Relaxed structures: RaAgSF

In RaAgSF, every F atom was replaced by H or Cl. Each began in the structure of RaAgSF, and the atoms and the lattice relaxed within its symmetry.

RaAgSF (P4/nmm), relaxed in r2SCAN (VASP):
{"group": "P4/nmm", "origin": 2, "cell": {"a": 4.336, "c": 9.523}, "sites": [["Ag", "2a", 0.25, 0.75, 0], ["F", "2b", 0.25, 0.75, 0.5], ["Ra", "2c", 0.25, 0.25, 0.6713], ["S", "2c", 0.25, 0.25, 0.1672]]}

RaAgSF (P4/nmm), relaxed in rSCAN (VASP):
{"group": "P4/nmm", "origin": 2, "cell": {"a": 4.327, "c": 9.524}, "sites": [["Ag", "2a", 0.25, 0.75, 0], ["F", "2b", 0.25, 0.75, 0.5], ["Ra", "2c", 0.25, 0.25, 0.6711], ["S", "2c", 0.25, 0.25, 0.1673]]}

RaAgSH (P4/nmm), relaxed in PBEsol (VASP):
{"group": "P4/nmm", "origin": 2, "cell": {"a": 4.277, "c": 9.286}, "sites": [["Ag", "2a", 0.25, 0.75, 0], ["H", "2b", 0.25, 0.75, 0.5], ["Ra", "2c", 0.25, 0.25, 0.6753], ["S", "2c", 0.25, 0.25, 0.1676]]}

RaAgSH (P4/nmm), relaxed in rSCAN (VASP):
{"group": "P4/nmm", "origin": 2, "cell": {"a": 4.333, "c": 9.506}, "sites": [["Ag", "2a", 0.25, 0.75, 0], ["H", "2b", 0.25, 0.75, 0.5], ["Ra", "2c", 0.25, 0.25, 0.6735], ["S", "2c", 0.25, 0.25, 0.1674]]}

RaAgSH (P4/nmm), relaxed in HSE06 (VASP):
{"group": "P4/nmm", "origin": 2, "cell": {"a": 4.34, "c": 9.506}, "sites": [["Ag", "2a", 0.25, 0.75, 0], ["H", "2b", 0.25, 0.75, 0.5], ["Ra", "2c", 0.25, 0.25, 0.6729], ["S", "2c", 0.25, 0.25, 0.1676]]}

RaAgSCl (P4/nmm), relaxed in PBEsol (VASP):
{"group": "P4/nmm", "origin": 2, "cell": {"a": 4.574, "c": 9.712}, "sites": [["Ag", "2a", 0.25, 0.75, 0], ["Cl", "2b", 0.25, 0.75, 0.5], ["Ra", "2c", 0.25, 0.25, 0.7126], ["S", "2c", 0.25, 0.25, 0.1414]]}

RaAgSCl (P4/nmm), relaxed in rSCAN (VASP):
{"group": "P4/nmm", "origin": 2, "cell": {"a": 4.656, "c": 9.853}, "sites": [["Ag", "2a", 0.25, 0.75, 0], ["Cl", "2b", 0.25, 0.75, 0.5], ["Ra", "2c", 0.25, 0.25, 0.7113], ["S", "2c", 0.25, 0.25, 0.1407]]}

RaAgSCl (P4/nmm), relaxed in HSE06 (VASP):
{"group": "P4/nmm", "origin": 2, "cell": {"a": 4.653, "c": 9.913}, "sites": [["Ag", "2a", 0.25, 0.75, 0], ["Cl", "2b", 0.25, 0.75, 0.5], ["Ra", "2c", 0.25, 0.25, 0.7096], ["S", "2c", 0.25, 0.25, 0.1413]]}
